Relaxed structures from a DFT study of La on Al's site in ScAl7N8 (Cm)

They can include metastable forms and reference structures, such as a clean host or a free molecule. Learned potentials proposed many of the starting structures, and made any amorphous part.

A periodic cell (Al27LaN32Sc4), relaxed in r2SCAN:
64
Lattice="-5.0116 6.3218 5.4805 5.0116 6.3218 -5.4805 -5.0257 6.3218 -5.484" pbc="T T T"
Al 0.148 11.012 -8.236
Al -2.543 9.406 -7.358
N -0.649 9.518 -7.422
La -2.451 12.644 -7.332
N -0.082 12.644 -7.283
Al 0.03 6.322 -5.467
Sc 4.973 6.323 -5.476
Al -4.99 9.481 -5.458
N -3.041 9.507 -5.485
Sc -0.021 9.509 -5.487
N 2.047 9.543 -5.533
Al -4.99 15.808 -5.458
N -3.041 15.783 -5.485
N 1.986 6.322 -5.439
N -3.152 12.645 -5.142
N -0.618 7.814 -4.561
Al -2.47 7.891 -4.594
Al 2.531 7.996 -4.607
N -5.613 7.995 -4.473
N -5.617 10.919 -4.458
N -0.598 11.184 -4.492
N -5.617 14.37 -4.458
N -5.613 17.294 -4.473
Al -2.503 11.069 -4.445
Al -2.503 14.22 -4.445
N 1.785 4.446 -2.922
N 1.785 8.2 -2.922
N -2.983 4.693 -2.78
Al -0.053 4.693 -2.789
Al -4.863 7.955 -2.755
N -2.983 7.953 -2.78
Al -0.053 7.952 -2.79
Al -4.992 11.033 -2.715
N -3.096 11.028 -2.654
Al 0.02 11.1 -2.725
Al -4.992 14.256 -2.715
N -3.096 14.261 -2.654
N -0.559 6.323 -1.973
Al -2.532 6.323 -1.872
N -5.66 9.449 -1.941
Al -7.553 9.56 -1.878
N -0.656 12.645 -1.93
N -0.541 3.125 -1.808
Al -2.423 3.164 -1.825
Al -2.421 9.481 -1.826
N -0.54 9.52 -1.808
Al -7.459 12.644 -1.826
N -5.543 12.644 -1.832
Al -2.53 12.645 -1.825
N -2.964 9.423 -0.054
N -2.898 6.323 0.045
Sc -5.032 9.458 -0.007
N -8.005 12.645 -0.02
Al -4.835 6.323 0.076
Sc -0.154 6.323 0.059
Al -2.481 10.971 0.874
Al -7.481 11.076 0.886
N -5.629 11.153 0.92
Al -2.45 4.709 0.967
N -5.61 7.784 0.988
Al -2.45 7.935 0.968
N -3.088 4.812 2.754
N -3.088 7.832 2.754
Al -4.992 7.868 2.755

A periodic cell (Al27LaN32Sc4, charge +2, atomic moments summing to 1.5 μB), relaxed in r2SCAN:
64
Lattice="-5.0116 6.3218 5.4805 5.0116 6.3218 -5.4805 -5.0257 6.3218 -5.484" pbc="T T T"
Al 0.14 10.957 -8.253
La -2.506 12.647 -7.498
N -0.653 9.505 -7.412
Al -2.532 9.358 -7.318
N -0.098 12.644 -7.279
Al 0.022 6.322 -5.454
Al -4.997 9.488 -5.453
N -3.047 9.491 -5.472
Sc -0.025 9.498 -5.473
N 2.041 9.548 -5.529
Al -4.997 15.801 -5.453
N -3.046 15.797 -5.472
N 1.983 6.323 -5.42
N -3.048 12.644 -5.286
Al 2.547 8.003 -4.65
Al -2.48 7.882 -4.585
N -0.619 7.81 -4.528
N -5.619 7.993 -4.468
N -5.616 10.938 -4.462
Al -2.489 11.067 -4.471
N -0.596 11.17 -4.485
Al -2.489 14.221 -4.47
N -5.616 14.35 -4.462
N -5.62 17.295 -4.469
N 1.785 4.391 -2.922
N 1.783 8.258 -2.925
Al -0.088 4.678 -2.767
Al -4.869 8.01 -2.773
Al -0.09 7.966 -2.767
N -2.99 4.732 -2.745
N -2.989 7.914 -2.745
Al -4.996 11.048 -2.714
N -3.101 11.037 -2.679
Al 0.013 11.103 -2.719
Al -4.996 14.241 -2.713
N -3.101 14.252 -2.679
N -0.489 6.322 -1.953
N -5.664 9.462 -1.931
N -0.662 12.644 -1.923
Al -2.44 3.148 -1.826
N -0.552 3.123 -1.801
Al -2.444 6.323 -1.847
Al -2.439 9.497 -1.825
N -0.551 9.522 -1.801
Al -7.543 9.611 -1.837
Al -7.455 12.645 -1.82
N -5.542 12.644 -1.814
Al -2.533 12.644 -1.832
N -2.928 6.323 0.013
N -2.971 9.419 -0.048
Sc -5.037 9.468 0.007
N -7.998 12.644 -0.014
Sc -0.028 12.644 -0.005
Al -4.862 6.322 0.134
Sc -0.078 6.322 0.072
Al -2.466 10.964 0.832
Al -7.492 11.085 0.896
Al -2.453 4.721 0.963
N -5.608 7.797 0.995
Al -2.453 7.925 0.963
N -5.631 11.156 0.953
N -3.094 4.818 2.747
N -3.094 7.827 2.748
Al -4.998 7.864 2.762

A periodic cell (Al27LaN32Sc4, charge -2, atomic moments summing to 1 μB), relaxed in r2SCAN:
64
Lattice="-5.0116 6.3218 5.4805 5.0116 6.3218 -5.4805 -5.0257 6.3218 -5.484" pbc="T T T"
Al 0.07 11.031 -8.235
Al -2.524 9.411 -7.364
N -0.641 9.499 -7.416
La -2.688 12.648 -7.27
N -0.204 12.645 -7.289
N -3.003 9.498 -5.479
Sc -0.005 9.493 -5.479
Al -4.955 9.552 -5.488
N 2.057 9.562 -5.542
Al -4.954 15.734 -5.489
N -3 15.79 -5.481
Al 0.043 6.322 -5.435
N 2.003 6.323 -5.449
N -3.045 12.643 -4.963
Al -2.47 7.888 -4.575
Al 2.566 8.011 -4.622
N -0.618 7.814 -4.542
N -5.583 8.022 -4.52
N -0.559 11.161 -4.479
N -5.583 17.264 -4.52
N -5.626 10.933 -4.449
Al -2.463 11.054 -4.413
Al -2.463 14.233 -4.413
N -5.627 14.357 -4.448
N 1.8 4.379 -2.984
N 1.796 8.269 -2.987
N -3.049 4.698 -2.782
Al -4.939 7.935 -2.755
N -3.048 7.948 -2.782
Al -0.026 4.692 -2.749
Al -0.028 7.953 -2.748
Al -4.982 11.042 -2.731
Al 0.039 11.096 -2.722
Al -4.982 14.247 -2.73
N -3.093 11.002 -2.627
N -3.093 14.285 -2.627
N -0.678 6.322 -2.074
Al -2.558 6.323 -1.885
N -5.654 9.467 -1.938
Al -7.537 9.558 -1.886
N -0.652 12.644 -1.939
N -0.561 3.106 -1.823
Al -2.436 3.189 -1.827
Al -2.437 9.456 -1.824
N -0.562 9.54 -1.822
Al -7.437 12.645 -1.81
N -5.524 12.644 -1.809
Al -2.531 12.644 -1.846
N -2.957 9.405 -0.06
Al -4.897 6.323 0.045
N -2.95 6.323 0.032
Sc -0.068 6.326 -0.034
Sc -5.019 9.474 -0.001
N -7.999 12.644 -0.012
Sc -0.034 12.643 -0.002
Al -2.447 10.957 0.86
Al -7.481 11.079 0.906
N -5.628 11.152 0.938
Al -2.446 4.732 0.963
N -5.571 7.805 1.002
Al -2.447 7.914 0.964
N -3.074 4.828 2.771
N -3.074 7.819 2.773
Al -4.972 7.871 2.759

A periodic cell (Al27LaN32Sc4, charge -4), relaxed in r2SCAN:
64
Lattice="-5.0116 6.3218 5.4805 5.0116 6.3218 -5.4805 -5.0257 6.3218 -5.484" pbc="T T T"
Al 0.031 11.008 -8.261
Al -2.527 9.418 -7.354
N -0.644 9.489 -7.397
La -2.762 12.644 -7.274
N -0.212 12.643 -7.312
N 2.03 9.577 -5.559
Al -4.914 9.7 -5.565
Al -4.914 15.587 -5.565
N -2.992 6.322 -5.466
N 2.018 6.322 -5.456
Sc 4.966 6.322 -5.475
N -2.949 9.475 -5.46
N -2.948 15.812 -5.46
Al 0.056 6.322 -5.368
Sc -0.035 9.474 -5.446
N -3.01 12.644 -4.987
Al 2.597 8.037 -4.65
N -5.558 8.072 -4.566
N -5.558 17.215 -4.566
N -0.601 7.803 -4.48
Al -2.453 7.876 -4.541
N -0.564 11.167 -4.477
N -5.678 10.964 -4.402
Al -2.472 11.052 -4.428
Al -2.472 14.236 -4.428
N -5.678 14.323 -4.402
N 1.827 4.345 -3.031
N 1.827 8.299 -3.031
N -3.102 4.683 -2.783
Al -4.981 7.957 -2.781
N -3.102 7.961 -2.783
Al -5.014 11.057 -2.716
Al 0.018 11.106 -2.721
Al -5.014 14.23 -2.716
Al 0.008 4.691 -2.609
Al 0.008 7.952 -2.609
N -3.128 11.018 -2.639
N -3.128 14.269 -2.64
N -0.815 6.322 -2.083
N -0.621 3.049 -1.857
Al -2.656 6.322 -1.878
Al -7.538 9.547 -1.873
N -5.655 9.477 -1.916
N -0.62 9.595 -1.858
Al -2.546 12.644 -1.851
N -0.672 12.644 -1.938
Al -2.473 3.182 -1.843
Al -2.473 9.462 -1.843
Al -7.449 12.644 -1.779
N -5.539 12.644 -1.754
Sc -0.072 6.322 -0.135
N -2.982 9.389 -0.079
Al -4.939 6.322 0.033
Sc -5.047 9.491 0.035
N -3.011 6.322 0.053
Al -2.414 10.928 0.83
Al -7.464 11.09 0.94
Al -2.477 4.738 0.976
N -5.575 7.798 1.004
Al -2.477 7.906 0.976
N -5.613 11.162 1.001
N -3.097 4.833 2.8
N -3.097 7.811 2.8
Al -4.993 7.859 2.76

A periodic cell (Al27LaN32Sc4, charge -4, atomic moments summing to 1.1 μB), relaxed in r2SCAN:
64
Lattice="-5.0116 6.3218 5.4805 5.0116 6.3218 -5.4805 -5.0257 6.3218 -5.484" pbc="T T T"
Al 0.081 11.051 -8.272
N -0.58 9.478 -7.533
Al -2.456 9.443 -7.431
La -2.71 12.647 -7.262
N -0.17 12.614 -7.22
N -2.633 9.729 -5.573
Al -0.043 6.315 -5.473
Sc -4.962 6.511 -5.47
Al -4.899 9.27 -5.471
N 1.933 9.543 -5.545
Sc -0.215 9.554 -5.52
Al -4.964 15.78 -5.485
N -3.008 15.763 -5.48
N -3.047 12.691 -4.952
Al -2.615 7.951 -4.745
N -0.681 7.817 -4.591
Al 2.373 7.979 -4.589
N -5.56 17.314 -4.553
N -5.579 10.781 -4.49
N -5.58 14.337 -4.512
Al -2.369 11.152 -4.402
N -0.479 11.241 -4.4
Al -2.415 14.249 -4.4
N -5.886 7.894 -4.309
N 1.804 4.374 -3.039
N 1.684 8.281 -2.926
N -3.047 4.708 -2.803
N -3.083 7.955 -2.827
Al -0.113 7.965 -2.806
Al -4.962 10.996 -2.766
Al -4.937 14.228 -2.789
Al -0.02 4.703 -2.748
Al -4.994 7.905 -2.714
Al 0.074 11.113 -2.67
N -3.073 11.012 -2.643
N -3.063 14.285 -2.63
N -0.682 6.345 -2.082
Al -2.565 6.334 -1.918
Al -7.535 9.542 -1.876
N -5.648 9.468 -1.888
Al -2.443 9.452 -1.859
N -5.502 12.624 -1.887
N -0.653 12.651 -1.897
Al -2.472 3.202 -1.802
N -0.604 3.161 -1.823
N -0.575 9.54 -1.823
Al -7.403 12.626 -1.85
Al -2.528 12.65 -1.821
N -2.912 9.404 -0.081
N -7.874 12.539 -0.07
Sc -0.073 6.236 -0.035
N -2.885 6.302 0.026
Sc -4.963 9.475 0.035
N -3.116 12.625 0.005
Al -4.834 6.34 0.096
Al -2.418 10.997 0.824
Al -2.427 4.655 0.939
Al -2.394 7.907 0.936
Al -7.463 11.043 0.891
N -5.619 11.132 0.946
N -5.52 7.827 1.056
N -3.017 7.822 2.739
N -3.038 4.806 2.753
Al -4.928 7.904 2.861

A periodic cell (Al27LaN32Sc4, charge -3, atomic moments summing to 0.5 μB), relaxed in r2SCAN:
64
Lattice="-5.0116 6.3218 5.4805 5.0116 6.3218 -5.4805 -5.0257 6.3218 -5.484" pbc="T T T"
Al 0.061 11.03 -8.241
Al -2.514 9.413 -7.373
N -0.633 9.489 -7.426
La -2.753 12.625 -7.267
N -0.206 12.637 -7.297
N 2.042 9.57 -5.551
N 2.013 6.325 -5.453
Sc 4.977 6.341 -5.479
N -2.958 9.488 -5.479
Sc -0.023 9.49 -5.48
Al -4.919 9.633 -5.535
Al -4.948 15.716 -5.497
N -2.993 15.793 -5.475
Al 0.054 6.316 -5.41
N -3.038 12.651 -4.947
Al -2.462 7.882 -4.565
Al 2.582 8.029 -4.622
N -0.61 7.808 -4.536
N -5.565 8.061 -4.542
N -0.551 11.162 -4.472
N -5.567 17.263 -4.538
N -5.653 10.937 -4.418
Al -2.458 11.06 -4.423
Al -2.459 14.236 -4.415
N -5.625 14.351 -4.449
N 1.815 4.346 -3.021
N 1.8 8.31 -3.006
N -3.061 4.694 -2.784
Al -4.967 7.937 -2.761
N -3.073 7.952 -2.787
Al 0.001 4.696 -2.668
Al -0.014 7.953 -2.74
Al -4.984 11.042 -2.721
Al 0.041 11.09 -2.716
Al -4.981 14.238 -2.738
N -3.094 11.001 -2.631
N -3.098 14.281 -2.629
N -0.729 6.349 -2.086
Al -2.585 6.327 -1.886
N -5.647 9.473 -1.915
Al -7.527 9.557 -1.881
Al -2.531 12.644 -1.851
N -0.653 12.638 -1.939
N -0.586 3.069 -1.844
Al -2.447 3.186 -1.831
Al -2.441 9.448 -1.835
N -0.569 9.542 -1.827
Al -7.433 12.645 -1.801
N -5.521 12.643 -1.793
Sc -0.066 6.283 -0.064
N -2.947 9.399 -0.071
Al -4.912 6.318 0.033
N -2.967 6.321 0.037
Sc -5.007 9.483 0.026
N -7.995 12.643 -0.006
Al -2.426 10.954 0.846
Al -7.471 11.08 0.917
Al -2.463 4.73 0.972
N -5.566 7.802 0.998
Al -2.441 7.908 0.961
N -5.62 11.154 0.971
N -3.077 4.834 2.788
N -3.071 7.812 2.776
Al -4.972 7.861 2.753

A periodic cell (Al27LaN32Sc4, charge -1, atomic moments summing to 0.5 μB), relaxed in r2SCAN:
64
Lattice="-5.0116 6.3218 5.4805 5.0116 6.3218 -5.4805 -5.0257 6.3218 -5.484" pbc="T T T"
Al 0.118 11.024 -8.242
Al -2.538 9.399 -7.38
N -0.649 9.507 -7.447
La -2.572 12.579 -7.276
N -0.163 12.638 -7.289
Sc 4.978 6.341 -5.481
Al -4.956 9.544 -5.488
N -2.999 9.505 -5.49
Sc -0.037 9.514 -5.507
N 2.03 9.546 -5.524
Al -4.984 15.788 -5.463
N -3.035 15.792 -5.476
Al 0.036 6.321 -5.45
N 1.995 6.325 -5.445
N -3.097 12.682 -5.047
N -0.615 7.824 -4.57
Al -2.47 7.892 -4.589
Al 2.544 8.002 -4.596
N -5.598 8.026 -4.5
N -0.582 11.183 -4.486
N -5.595 14.34 -4.485
N -5.595 17.294 -4.502
N -5.65 10.907 -4.421
Al -2.488 11.081 -4.432
Al -2.477 14.251 -4.419
N 1.796 4.397 -2.99
N 1.798 8.196 -2.915
N -3.01 4.702 -2.773
Al -4.917 7.949 -2.752
N -3.029 7.954 -2.79
Al -0.046 7.971 -2.806
Al -0.029 4.705 -2.725
Al -4.991 11.032 -2.704
Al 0.026 11.098 -2.721
Al -4.985 14.244 -2.743
N -3.094 11.02 -2.643
N -3.096 14.279 -2.636
N -0.62 6.376 -2.026
Al -2.542 6.338 -1.882
Al -7.541 9.546 -1.866
N -5.653 9.459 -1.912
N -0.655 12.645 -1.936
N -0.562 3.103 -1.818
Al -2.436 3.176 -1.813
Al -2.427 9.465 -1.836
N -0.543 9.524 -1.819
Al -7.448 12.637 -1.82
N -5.534 12.644 -1.818
Al -2.531 12.652 -1.833
N -2.939 9.407 -0.068
Sc -0.105 6.228 0.007
N -2.923 6.314 0.034
Sc -5.004 9.48 0.021
N -7.999 12.647 -0.017
Al -4.863 6.33 0.057
Al -2.456 10.965 0.846
Al -7.479 11.081 0.901
Al -2.47 4.711 0.978
N -5.586 7.802 0.992
Al -2.426 7.914 0.953
N -5.63 11.162 0.953
N -3.087 4.806 2.775
N -3.076 7.814 2.751
Al -4.98 7.868 2.752

A periodic cell (Al27LaN32Sc4, charge +1, atomic moments summing to 0.7 μB), relaxed in r2SCAN:
64
Lattice="-5.0116 6.3218 5.4805 5.0116 6.3218 -5.4805 -5.0257 6.3218 -5.484" pbc="T T T"
Al 0.148 11.016 -8.233
N -0.655 9.528 -7.424
La -2.483 12.531 -7.432
Al -2.529 9.346 -7.329
N -0.158 12.667 -7.277
Al 0.025 6.333 -5.458
Sc 4.986 6.334 -5.471
N -3.037 9.513 -5.486
Sc -0.023 9.518 -5.482
N 2.043 9.537 -5.515
Al -4.988 15.812 -5.455
N -3.047 15.804 -5.473
N 1.985 6.322 -5.423
Al -4.993 9.489 -5.45
N -3.089 12.663 -5.234
Al -2.466 7.894 -4.577
Al 2.546 7.998 -4.599
N -0.604 7.824 -4.535
N -5.61 8.003 -4.47
N -5.608 10.939 -4.462
Al -2.485 11.085 -4.458
N -0.591 11.188 -4.485
Al -2.491 14.236 -4.469
N -5.615 14.37 -4.459
N -5.619 17.302 -4.462
N 1.727 4.324 -2.986
N 1.829 8.169 -2.871
N -2.984 4.716 -2.757
Al -0.133 4.679 -2.784
N -2.995 7.946 -2.769
Al -0.042 7.957 -2.767
Al -4.882 7.972 -2.747
N -3.092 11.043 -2.671
Al -4.989 11.051 -2.715
Al 0.026 11.103 -2.72
Al -4.99 14.259 -2.717
N -3.096 14.26 -2.669
N -0.531 6.319 -1.965
Al -2.507 6.336 -1.858
N -5.649 9.475 -1.936
Al -7.535 9.563 -1.851
N -0.656 12.643 -1.918
N -0.552 3.12 -1.8
Al -2.439 3.155 -1.814
Al -2.427 9.486 -1.84
N -0.54 9.522 -1.805
Al -7.453 12.634 -1.823
N -5.539 12.658 -1.822
Al -2.529 12.651 -1.827
N -2.963 9.412 -0.062
N -2.916 6.321 0.033
Sc -5.034 9.464 -0.008
N -7.994 12.656 -0.016
Al -4.861 6.336 0.082
Sc -0.117 6.335 0.064
Al -2.461 10.962 0.809
Al -7.494 11.086 0.89
N -5.639 11.16 0.927
Al -2.448 4.718 0.968
N -5.606 7.799 0.997
Al -2.449 7.92 0.958
N -3.093 7.82 2.746
N -3.082 4.803 2.757
Al -5 7.861 2.759

A periodic cell (Al27LaN32Sc4), relaxed in r2SCAN:
64
Lattice="-5.0116 6.3218 5.4805 5.0116 6.3218 -5.4805 -5.0257 6.3218 -5.484" pbc="T T T"
Al 0.029 11.037 -8.162
N -0.652 9.453 -7.416
Al -2.529 9.473 -7.329
Al -2.472 12.642 -7.312
N -0.556 12.642 -7.292
Al -2.528 15.813 -7.327
La 0.062 6.318 -5.472
N 2.47 6.321 -5.468
N 2.05 9.435 -5.463
Al -4.971 9.469 -5.471
N -3.062 9.514 -5.488
Sc -0.032 9.547 -5.466
N -2.993 12.643 -5.496
Al -4.97 15.815 -5.471
N -3.061 15.771 -5.487
N -5.632 10.93 -4.576
Al -2.49 11.088 -4.553
Al -2.49 14.196 -4.552
N -5.632 14.354 -4.576
Al -2.575 7.945 -4.497
Al 2.686 7.945 -4.505
N -0.619 11.194 -4.501
N -5.49 8.023 -4.443
N -5.491 17.262 -4.444
N -0.746 8.094 -4.312
Al -5.023 11.025 -2.837
Al 0.032 11.068 -2.763
Al -5.023 14.261 -2.837
N -3.104 4.713 -2.656
Al 0.01 4.686 -2.655
N 1.931 4.753 -2.741
Al -4.982 7.926 -2.68
N -3.103 7.928 -2.657
N 1.932 7.889 -2.74
Al 0.01 7.956 -2.657
N -3.096 11.068 -2.728
N -3.096 14.217 -2.727
N -5.692 12.643 -2.198
N -0.612 6.321 -1.958
N -0.533 12.642 -1.997
N -5.663 9.511 -1.935
Al -7.544 12.643 -1.91
Al -2.384 12.642 -1.893
Al -2.451 3.131 -1.805
N -0.542 3.099 -1.779
Al -2.507 6.321 -1.837
Al -2.45 9.511 -1.807
N -0.54 9.542 -1.778
Al -4.987 6.322 0.024
N -3.033 6.321 0.016
Sc -0.036 6.32 0.001
Sc -5.043 9.418 0.014
N -2.962 9.528 0.015
N -7.918 12.643 -0.006
Sc -0.072 12.643 -0.006
Al -2.474 4.709 0.925
Al -2.473 7.933 0.925
N -5.63 7.772 0.98
Al -7.589 11.02 0.985
Al -2.327 11.018 0.974
N -5.76 10.868 1.17
N -3.102 4.718 2.718
Al -4.979 7.895 2.718
N -3.101 7.924 2.718

A periodic cell (Al27LaN32Sc4, charge +2, atomic moments summing to 1.5 μB), relaxed in r2SCAN:
64
Lattice="-5.0116 6.3218 5.4805 5.0116 6.3218 -5.4805 -5.0257 6.3218 -5.484" pbc="T T T"
Al 0.017 11.055 -8.156
N -0.647 9.458 -7.41
Al -2.527 9.473 -7.32
Al -2.468 12.643 -7.287
N -0.556 12.643 -7.277
Al -2.526 15.812 -7.32
Sc -4.957 6.321 -5.478
N 2.425 6.321 -5.468
N 2.038 9.439 -5.47
Al -4.974 9.459 -5.486
N -3.052 9.496 -5.472
Sc -0.031 9.557 -5.461
N -3.007 12.643 -5.479
Al -4.974 15.826 -5.485
N -3.051 15.79 -5.472
N -5.642 10.911 -4.577
Al -2.494 11.089 -4.552
Al -2.493 14.196 -4.552
N -5.642 14.374 -4.577
N -5.514 7.984 -4.465
Al -2.548 7.952 -4.475
Al 2.654 7.983 -4.477
N -0.623 11.19 -4.481
N -5.513 17.302 -4.465
N -0.696 8.029 -4.315
Al -4.995 10.965 -2.868
Al -4.995 14.321 -2.868
N -3.111 4.719 -2.669
N 1.939 4.756 -2.721
Al -4.995 7.908 -2.676
N -3.111 7.923 -2.669
N 1.939 7.886 -2.721
N -3.097 11.062 -2.721
Al 0.021 11.055 -2.748
N -3.097 14.224 -2.721
Al 0.031 4.699 -2.634
Al 0.03 7.942 -2.634
N -5.683 12.643 -2.307
Al -7.572 12.642 -1.956
N -0.623 6.321 -1.947
N -5.658 9.505 -1.93
Al -2.399 12.643 -1.943
N -0.547 12.643 -1.94
Al -2.452 3.144 -1.806
N -0.542 3.109 -1.786
Al -2.522 6.321 -1.828
Al -2.451 9.498 -1.806
N -0.541 9.533 -1.785
La -5.072 12.642 -0.097
Al -4.989 6.321 0.039
N -3.037 6.321 0.023
Sc -0.047 6.321 0.016
Sc -5.043 9.407 0.02
N -2.973 9.525 0.011
N -7.824 12.643 -0.026
Al -2.485 4.71 0.92
Al -2.485 7.932 0.921
N -5.634 7.773 1
Al -7.56 11.011 1.005
Al -2.357 10.981 1.003
N -5.707 10.934 1.166
N -3.107 4.718 2.721
Al -4.99 7.908 2.732
N -3.107 7.923 2.721

A periodic cell (Al27LaN32Sc4, charge +4, atomic moments summing to 1.4 μB), relaxed in r2SCAN:
64
Lattice="-5.0116 6.3218 5.4805 5.0116 6.3218 -5.4805 -5.0257 6.3218 -5.484" pbc="T T T"
Al 0.031 11.06 -8.061
N -0.633 9.516 -7.368
Al -2.475 9.421 -7.295
Al -2.437 12.673 -7.276
Al -2.516 15.78 -7.329
N -0.551 12.603 -7.249
Sc 4.824 6.387 -5.523
N -3.069 9.509 -5.48
N -3.009 12.644 -5.48
Al -4.969 15.743 -5.471
N -2.988 15.787 -5.458
N -2.974 6.327 -5.416
N 2.372 6.295 -5.417
Al -4.984 9.447 -5.407
Sc 0.011 9.498 -5.439
N 2.083 9.463 -5.449
Sc -5.079 12.668 -5.398
La 0.035 6.095 -4.722
Al -2.451 11.086 -4.554
Al -2.593 7.949 -4.478
Al 2.657 7.965 -4.486
N -5.607 10.948 -4.484
N -0.579 11.176 -4.502
Al -2.448 14.182 -4.535
N -5.651 14.355 -4.48
N -5.516 8.018 -4.41
N -5.314 17.267 -4.438
N -0.719 8.015 -4.281
N 1.978 4.737 -2.753
Al -4.882 10.652 -2.84
Al 0.025 11.072 -2.753
Al -4.918 14.444 -2.799
N -3.064 4.705 -2.654
Al -4.936 7.78 -2.668
N 1.898 7.871 -2.732
N -3.06 11.009 -2.728
N -3.064 14.224 -2.721
N -3.063 7.894 -2.647
Al 0.023 8.005 -2.577
Al 0.252 4.652 -2.168
N -0.568 6.262 -1.995
N -0.589 12.648 -2.016
N -5.649 9.26 -1.891
Al -2.466 12.619 -1.862
Al -2.439 3.134 -1.786
N -0.536 3.084 -1.773
Al -2.487 6.298 -1.818
Al -2.45 9.474 -1.766
Al -7.698 12.641 -1.797
N -5.673 13.051 -1.757
N -0.545 9.539 -1.732
N -5.573 11.802 -1.514
Al -4.946 6.324 0.045
N -2.982 6.318 0.03
Sc -5.132 9.524 -0.01
N -3.02 9.536 0.051
N -5.575 7.855 0.947
Al -2.472 4.721 0.971
Al -2.519 7.928 0.961
Al -2.245 10.975 0.971
Al -8.219 11.056 0.98
Al -4.981 7.883 2.709
N -3.081 4.725 2.776
N -3.101 7.896 2.765

A periodic cell (Al27LaN32Sc4, charge -2), relaxed in r2SCAN:
64
Lattice="-5.0116 6.3218 5.4805 5.0116 6.3218 -5.4805 -5.0257 6.3218 -5.484" pbc="T T T"
Al 0.012 11.052 -8.148
N -0.695 9.509 -7.431
Al -2.548 9.482 -7.319
Al -2.483 12.633 -7.297
N -0.577 12.632 -7.278
Al -2.549 15.782 -7.323
Al -4.976 9.449 -5.457
Sc -0.003 9.363 -5.494
N -3.071 9.488 -5.474
N 2.099 9.463 -5.457
N -2.976 12.634 -5.472
Al -4.972 15.82 -5.46
N -3.067 15.779 -5.475
Sc -5.045 12.634 -5.378
Al -2.569 7.893 -4.484
Al 2.672 7.94 -4.514
N -5.619 10.894 -4.541
Al -2.462 11.054 -4.548
N -0.602 11.135 -4.527
Al -2.461 14.212 -4.548
N -5.622 14.377 -4.547
N -5.493 8.002 -4.437
N -5.492 17.261 -4.434
N -0.79 7.997 -4.246
Al -5.045 10.971 -2.777
Al 0.025 11.037 -2.791
Al -5.043 14.298 -2.788
N 1.914 4.759 -2.734
Al -5.001 7.888 -2.671
N 1.91 7.862 -2.737
N -3.092 11.05 -2.716
N -3.092 14.217 -2.716
N -3.127 4.724 -2.634
Al -0.011 4.719 -2.641
N -3.129 7.898 -2.633
Al -0.015 7.901 -2.645
N -5.751 12.639 -2.301
N -5.712 9.427 -1.959
N -0.512 12.634 -2.037
Al -7.57 12.634 -1.917
Al -2.356 12.632 -1.909
Al -2.441 3.143 -1.798
N -0.533 3.096 -1.768
Al -2.507 6.311 -1.792
N -0.617 6.311 -1.833
Al -2.443 9.482 -1.798
N -0.534 9.527 -1.77
La -4.84 12.628 -0.196
Al -5.006 6.312 0.044
N -2.92 9.488 0.024
Sc -5.023 9.585 -0.021
N -7.969 12.632 -0.031
N -2.448 12.629 0.006
Sc -0.11 12.632 -0.019
N -3.039 6.313 0.054
Al -2.464 4.704 0.946
Al -2.468 7.923 0.945
N -5.613 7.812 0.953
Al -2.336 11.003 0.971
Al -7.576 11.053 0.997
N -5.795 10.946 1.24
N -3.115 4.693 2.727
Al -4.987 7.91 2.69
N -3.115 7.931 2.728

A periodic cell (Al27LaN32Sc4, charge -2, atomic moments summing to 1.1 μB), relaxed in r2SCAN:
64
Lattice="-5.0116 6.3218 5.4805 5.0116 6.3218 -5.4805 -5.0257 6.3218 -5.484" pbc="T T T"
Al -0.006 11.041 -8.142
N -0.661 9.457 -7.408
Al -2.527 9.475 -7.323
Al -2.478 12.643 -7.304
N -0.578 12.642 -7.28
Al -2.527 15.81 -7.323
Al -4.989 9.448 -5.464
Sc 0.024 9.367 -5.45
N -3.08 9.495 -5.487
N 2.122 9.5 -5.493
N -2.957 12.642 -5.473
Al -4.988 15.837 -5.463
N -3.08 15.79 -5.487
Sc -5.026 12.642 -5.406
Al 2.619 7.943 -4.558
N -5.611 10.912 -4.567
Al -2.449 11.054 -4.565
Al -2.449 14.231 -4.565
N -5.61 14.373 -4.567
Al -2.606 7.91 -4.488
N -0.582 11.139 -4.543
N -5.525 8.019 -4.424
N -5.525 17.266 -4.424
N -0.838 8.051 -4.207
Al -5.021 11.008 -2.827
Al 0.043 11.051 -2.798
Al -5.02 14.277 -2.826
N 1.926 4.757 -2.73
Al -5.018 7.922 -2.662
N 1.926 7.885 -2.729
N -3.081 11.051 -2.74
N -3.081 14.234 -2.741
N -3.149 4.738 -2.64
Al 0.001 4.714 -2.636
N -3.149 7.904 -2.64
Al 0.002 7.928 -2.636
N -5.705 12.643 -2.283
N -0.51 12.643 -2.062
N -0.61 6.321 -1.856
N -5.672 9.506 -1.927
Al -7.54 12.643 -1.921
Al -2.357 12.643 -1.933
N -0.523 3.092 -1.776
Al -2.431 3.162 -1.823
Al -2.51 6.321 -1.809
Al -2.431 9.479 -1.824
N -0.522 9.549 -1.776
La -4.916 12.647 -0.052
N -2.442 12.642 -0.055
Al -4.988 6.32 0.029
N -3.03 6.321 0.039
N -2.889 9.463 -0.012
Sc -4.987 9.596 0.03
N -7.974 12.643 -0.038
Sc -0.155 12.643 -0.026
Al -2.453 4.719 0.926
N -5.593 7.824 0.937
Al -2.453 7.922 0.926
Al -2.392 11.02 0.922
Al -7.617 11.054 0.992
N -5.849 10.914 1.272
N -3.095 4.71 2.714
Al -4.969 7.913 2.682
N -3.095 7.931 2.713
